Relaxed structures from a DFT study of amorphous Ru80B20; melt-quenched

They can include metastable forms, forms that only their symmetry keeps from distorting, and reference structures, such as a clean host or a free molecule. Many lattices were held, and may come from another functional. Learned potentials proposed many of the starting structures, and made any amorphous part.

A cell of the glass (28 B and 112 Ru atoms), relaxed in PBEsol with its volume free:
140
Lattice="11.9459 0 0 0 11.9459 0 0 0 11.9459" pbc="T T T"
B 10.615 4.412 0.048
Ru 11.387 8.305 0.021
Ru 8.543 3.306 0.15
Ru 8.742 0.695 0.311
Ru 4.609 9.011 0.306
Ru 9.052 6.121 0.35
Ru 1.294 1.372 0.587
Ru 1.113 4.047 0.669
Ru 2.095 8.721 0.736
Ru 9.572 10.073 0.666
Ru 0.273 10.643 0.677
B 6.181 0.522 0.834
Ru 4.127 1.623 0.835
Ru 6.904 10.247 0.794
Ru 2.835 11.14 0.841
Ru 6.615 5.019 0.934
B 8.25 8.423 0.863
Ru 11.507 6.047 1.212
Ru 3.745 4.391 1.27
Ru 2.148 6.296 1.401
Ru 6.3 2.634 1.63
Ru 4.857 6.788 1.697
B 8.531 4.484 1.848
Ru 10.916 0.916 1.883
B 2.463 2.75 1.873
Ru 9.933 7.955 2.148
B 9.279 11.492 2.132
Ru 11.005 3.595 2.157
B 3.675 9.72 2.244
B 0.8 11.824 2.288
Ru 7.355 0.289 2.527
Ru 7.448 7.034 2.451
Ru 4.855 11.527 2.466
Ru 0.612 7.989 2.607
Ru 2.607 0.792 2.834
Ru 8.722 2.436 2.76
Ru 5.696 8.989 2.819
B 5.211 4.792 2.882
Ru 10.997 10.251 3.041
Ru 8.251 9.755 3.051
Ru 9.694 5.618 3.181
Ru 4.224 2.85 3.299
Ru 3.202 7.887 3.333
Ru 1.771 10.199 3.356
Ru 0.471 5.503 3.506
Ru 7.283 4.603 3.566
B 10.803 2.065 3.737
Ru 1.326 3.039 3.725
B 11.027 7.291 3.866
Ru 3.126 5.153 3.977
Ru 9.495 0.204 4.096
Ru 6.5 1.985 4.076
Ru 0.274 0.547 4.236
Ru 5.391 6.639 4.158
Ru 4.143 10.027 4.562
Ru 6.431 11.103 4.574
B 7.408 6.737 4.723
Ru 9.138 7.915 4.738
Ru 4.291 0.64 4.841
B 2.188 1.277 4.895
Ru 10.798 3.899 4.861
Ru 0.143 8.82 5.018
Ru 5.407 4.299 5.276
Ru 1.795 6.93 5.301
B 2.294 9.12 5.306
Ru 8.336 3.035 5.359
Ru 6.453 8.704 5.426
Ru 3.3 2.977 5.671
Ru 11.176 6.369 5.737
Ru 8.607 10.165 5.712
Ru 10.999 10.858 5.729
Ru 8.693 5.472 5.834
Ru 1.151 4.582 5.95
Ru 1.933 11.229 5.93
Ru 10.434 1.612 5.992
Ru 7.844 0.648 6.068
Ru 4.071 7.863 6.078
Ru 5.719 2.016 6.483
Ru 1.073 2.034 6.615
B 5.579 11.825 6.571
Ru 3.493 5.481 6.656
Ru 6.26 6.291 6.667
B 0.069 0.254 6.932
Ru 10.561 8.619 7.082
Ru 4.224 10.225 7.138
Ru 3.505 0.982 7.292
B 4.752 3.789 7.293
Ru 8.162 8.022 7.254
Ru 1.826 8.918 7.383
Ru 9.577 3.547 7.508
Ru 7.097 4.105 7.483
Ru 6.939 10.415 7.629
B 9.144 1.456 7.703
Ru 0.645 6.706 7.765
Ru 9.457 11.262 7.872
Ru 10.028 6.11 8.038
Ru 5.636 8.214 8.065
Ru 11.903 4.106 8.191
B 1.987 5.23 8.249
Ru 11.93 10.513 8.173
Ru 2.74 3.276 8.274
Ru 7.103 1.048 8.404
Ru 11.184 1.52 8.489
B 1.541 1.412 8.649
Ru 2.368 11.156 8.601
Ru 3.161 7.061 8.739
Ru 4.987 5.22 8.932
B 8.63 9.512 8.863
Ru 5.146 2.457 9.001
Ru 5.055 11.726 9.013
Ru 7.477 6.394 9.191
Ru 11.303 7.901 9.515
Ru 3.762 9.349 9.704
Ru 8.858 2.022 9.78
B 5.533 7.31 9.904
Ru 7.072 3.937 10.027
Ru 9.678 4.441 9.997
B 10.268 0.508 10.147
B 9.679 6.566 10.147
Ru 0.924 2.873 10.226
Ru 6.279 9.465 10.23
Ru 10.417 10.32 10.151
Ru 7.949 11.27 10.242
Ru 3.162 1.377 10.27
Ru 2.544 4.886 10.314
Ru 0.529 0.232 10.354
Ru 1.243 9.673 10.414
Ru 0.031 5.36 10.583
Ru 8.833 8.372 10.659
B 2.829 11.227 10.661
B 6.101 5.643 10.826
Ru 1.613 7.199 10.818
Ru 6.586 1.643 11.05
Ru 4.848 3.736 11.158
Ru 4.104 6.577 11.279
Ru 4.935 11.43 11.39
Ru 10.867 2.241 11.631
B 2.724 2.97 11.637
Ru 6.592 7.443 11.85
B 10.722 11.882 11.764

A cell of the glass (28 B and 112 Ru atoms), relaxed in PBEsol with its volume free:
140
Lattice="11.9418 0 0 0 11.9418 0 0 0 11.9418" pbc="T T T"
Ru 9.651 1.713 0.043
Ru 4.113 1.116 0.095
B 5.832 4.529 0.058
Ru 7.629 5.507 0.335
B 0.682 7.398 0.409
Ru 10.1 4.244 0.456
Ru 3.045 10.627 0.452
Ru 0.132 2.606 0.585
Ru 0.843 9.458 0.682
Ru 10.47 6.973 0.827
Ru 10.059 9.494 0.81
Ru 6.284 10.106 0.783
Ru 2.547 3.375 0.875
Ru 11.336 11.918 0.912
Ru 0.613 5.251 1.154
Ru 4.232 5.272 1.218
Ru 6.448 0.722 1.335
Ru 1.816 0.793 1.386
Ru 7.894 3.107 1.403
Ru 5.248 2.973 1.548
Ru 2.521 7.174 1.47
B 8.464 7.06 1.745
Ru 8.719 11.48 1.687
Ru 6.212 7.316 1.825
Ru 4.215 8.884 1.836
B 3.51 1.98 2.239
B 11.237 4.266 2.435
Ru 4.272 11.521 2.389
Ru 10.174 2.441 2.521
Ru 7.916 9.068 2.463
Ru 9.205 5.292 2.671
Ru 0.432 7.839 2.691
Ru 6.412 5.01 2.865
Ru 11.101 10.289 2.872
Ru 1.156 3.099 2.992
B 11.337 6.009 3.045
Ru 1.824 10.578 3.019
B 10.019 0.3 3.313
B 6.732 2.933 3.257
Ru 4.243 6.458 3.313
Ru 6.602 11.031 3.307
B 7.774 6.865 3.443
Ru 9.925 7.795 3.443
Ru 0.138 0.733 3.514
Ru 3.746 3.874 3.499
Ru 8.048 1.18 3.665
Ru 5.318 1.523 3.742
Ru 1.717 5.637 3.701
B 3.801 9.975 3.823
Ru 2.73 0.961 3.876
Ru 2.66 8.2 4.036
Ru 5.557 8.739 3.985
Ru 9.005 10.523 4.291
Ru 8.375 3.631 4.417
Ru 11.326 4.332 4.556
B 0.276 2.394 4.938
Ru 0.374 9.273 4.865
B 0.94 11.314 4.878
Ru 6.2 6.429 5.018
Ru 10.179 1.851 5.142
Ru 7.925 8.267 5.085
Ru 11.826 6.801 5.203
Ru 4.771 11.393 5.169
Ru 5.772 3.765 5.33
Ru 9.261 6.072 5.324
Ru 1.983 3.527 5.489
B 6.399 1.51 5.58
Ru 3.588 5.671 5.637
Ru 2.589 10.221 5.714
Ru 3.971 1.805 5.947
Ru 10.907 11.386 5.895
Ru 6.801 10.272 5.956
Ru 8.304 0.351 6.15
Ru 1.428 1.007 6.118
Ru 10.223 8.761 6.086
B 7.557 4.71 6.174
Ru 4.483 8.317 6.3
Ru 1.863 7.824 6.442
Ru 9.751 3.811 6.609
B 3.742 3.91 6.718
B 10.895 5.655 6.698
B 7.728 6.513 6.694
B 9.011 10.347 6.69
Ru 7.595 2.603 7.07
Ru 1.144 5.378 7.059
Ru 0.054 2.879 7.287
Ru 5.932 0.587 7.447
Ru 5.771 5.788 7.404
B 3.531 6.729 7.425
Ru 0.541 9.985 7.391
Ru 6.855 8.256 7.606
Ru 3.406 11.877 7.597
Ru 10.055 1.249 7.799
Ru 5.263 3.148 7.921
Ru 2.553 2.467 8.024
Ru 9.262 7.207 8.049
Ru 11.722 7.555 8.021
Ru 5.228 10.145 7.987
Ru 2.894 9.298 8.222
Ru 8.121 4.921 8.343
Ru 7.726 10.796 8.357
Ru 0.537 0.703 8.553
Ru 10.219 10.185 8.554
B 9.41 3.137 8.659
Ru 3.617 4.939 8.718
Ru 10.834 4.985 8.661
Ru 2.04 6.968 8.995
Ru 4.676 7.561 9.022
B 1.795 10.911 8.974
B 6.987 2.867 9.119
B 8.429 8.876 9.214
Ru 1.212 4.339 9.431
B 2.541 0.57 9.514
Ru 4.493 1.398 9.548
Ru 8.122 1.111 9.608
Ru 7.221 6.888 9.756
Ru 11.145 2.65 9.926
Ru 6.056 4.736 9.896
Ru 0.749 9.097 9.87
Ru 3.82 10.824 10.106
Ru 10.603 0.106 10.214
Ru 6.278 9.266 10.169
Ru 10.187 8.44 10.402
Ru 9.467 5.996 10.504
Ru 8.536 3.596 10.579
Ru 0.084 6.492 10.571
Ru 1.884 2.199 10.651
Ru 6.139 11.777 10.716
Ru 4.085 3.518 10.884
Ru 8.504 10.565 10.925
Ru 1.116 11.617 10.94
Ru 2.882 8.299 11.128
Ru 6.339 2.377 11.182
B 0.074 4.307 11.195
Ru 2.649 5.668 11.201
B 11.314 10.264 11.185
Ru 5.219 6.897 11.429
B 4.681 9.211 11.563
B 7.909 0.592 11.739
Ru 8.04 8.139 11.909

A cell of the glass (28 B and 112 Ru atoms), relaxed in PBEsol with its volume free:
140
Lattice="11.962 0 0 0 11.962 0 0 0 11.962" pbc="T T T"
Ru 0.222 7.096 0.219
Ru 9.504 10.733 0.434
Ru 4.08 6.571 0.468
Ru 8.78 8.081 0.637
Ru 1.258 2.5 0.95
Ru 10.152 5.552 0.999
Ru 8.443 1.133 1.112
Ru 6.534 9.433 1.128
Ru 11.405 0.425 1.176
Ru 5.332 4.331 1.294
Ru 2.228 8.237 1.29
Ru 4.035 2.022 1.378
Ru 10.435 2.877 1.441
Ru 7.931 3.913 1.423
Ru 2.466 4.847 1.695
Ru 6.833 6.593 1.701
Ru 11.8 9.375 1.69
Ru 5.931 0.026 1.763
Ru 2.146 0.194 1.76
B 10.778 7.446 1.813
B 4.375 8.15 1.807
B 1.742 10.095 2.089
Ru 4.048 10.278 2.126
B 10.312 10.969 2.428
Ru 0.163 4.43 2.603
B 7.648 8.577 2.634
Ru 6.289 2.317 2.655
B 8.516 5.542 2.658
Ru 0.838 6.862 2.846
Ru 8.121 10.839 2.869
Ru 4.408 6.037 3.048
Ru 9.711 8.828 3.039
B 7.721 0.921 3.241
Ru 9.813 1.094 3.232
B 5.954 10.385 3.232
Ru 2.071 2.462 3.282
Ru 5.616 8.282 3.447
Ru 0.247 0.207 3.544
Ru 4.242 3.612 3.505
Ru 3.933 0.65 3.609
Ru 10.3 6.323 3.569
Ru 6.659 4.765 3.661
Ru 9.374 3.778 3.775
Ru 2.959 7.943 3.826
Ru 2.162 10.558 4.049
Ru 11.618 2.501 4.109
Ru 7.934 7.114 4.153
Ru 2.192 5.133 4.304
Ru 6.308 0.042 4.545
Ru 0.031 8.687 4.536
Ru 10.348 10.785 4.524
B 5.937 6.554 4.705
Ru 4.42 10.173 4.857
Ru 11.528 4.861 5.132
Ru 5.927 2.601 5.19
B 7.802 3.799 5.17
B 1.326 7.006 5.155
Ru 7.126 9.494 5.186
Ru 8.327 1.567 5.267
B 0.519 10.79 5.348
Ru 1.929 0.958 5.358
Ru 9.518 8.659 5.579
Ru 3.332 3.066 5.792
Ru 4.859 7.975 5.938
Ru 5.31 4.991 5.987
Ru 10.193 2.945 6.138
Ru 9.125 5.321 6.147
Ru 2.325 8.814 6.062
Ru 4.238 0.451 6.223
B 3.314 5.247 6.155
Ru 8.812 11.204 6.319
Ru 11.444 0.427 6.391
Ru 0.742 2.9 6.405
Ru 11.277 7.042 6.537
Ru 7.181 6.985 6.583
Ru 1.342 5.524 6.788
Ru 6.678 0.753 7.026
Ru 11.713 9.595 6.984
Ru 7.589 3.242 7.149
B 9.19 7.341 7.204
Ru 5.6 10.157 7.192
Ru 1.918 11.129 7.211
Ru 5.083 2.692 7.663
Ru 3.518 6.758 7.677
Ru 7.971 9.224 7.697
Ru 2.595 1.685 7.821
Ru 9.206 1.334 7.917
Ru 11.123 4.46 7.957
Ru 1.245 7.694 8.137
Ru 3.115 4.228 8.236
B 9.872 6.091 8.234
Ru 6.247 5.299 8.299
B 0.13 11.551 8.333
B 1.109 3.641 8.428
Ru 3.417 9.266 8.449
Ru 5.718 7.867 8.464
Ru 11.871 1.707 8.624
Ru 9.955 10.785 8.591
Ru 4.388 11.841 8.659
Ru 10.524 8.14 8.821
Ru 7.504 11.436 8.96
Ru 8.598 4.461 9.089
Ru 8.037 7.03 9.103
B 10.11 2.847 9.299
Ru 7.113 2.007 9.437
B 4.877 3.974 9.382
Ru 0.923 9.812 9.386
Ru 1.444 5.56 9.739
Ru 2.079 0.2 9.872
B 11.808 3.861 9.864
Ru 4.412 6.051 9.916
Ru 5.692 9.936 9.854
B 0.231 7.495 10.036
Ru 4.281 2.054 10.127
B 5.82 0.472 10.174
B 3.187 10.313 10.25
Ru 1.741 2.804 10.309
Ru 10.693 5.829 10.304
Ru 8.451 9.43 10.33
Ru 9.193 0.63 10.506
Ru 2.388 7.863 10.567
Ru 11.524 11.633 10.584
B 9.496 7.563 10.722
Ru 6.335 4.122 10.79
Ru 11.272 2.196 11.115
Ru 8.817 3.081 11.193
Ru 6.417 7.796 11.152
Ru 11.065 9.177 11.153
Ru 3.557 4.195 11.352
Ru 8.205 5.783 11.385
Ru 7.163 11.405 11.566
B 1.081 0.674 11.717
B 2.795 1.315 11.687
Ru 4.347 11.759 11.672
B 6.005 5.871 11.782
B 2.111 5.991 11.779
Ru 4.228 9.146 11.777
Ru 1.595 10.329 11.824
Ru 0.328 4.565 11.932
Ru 6.276 1.91 11.955
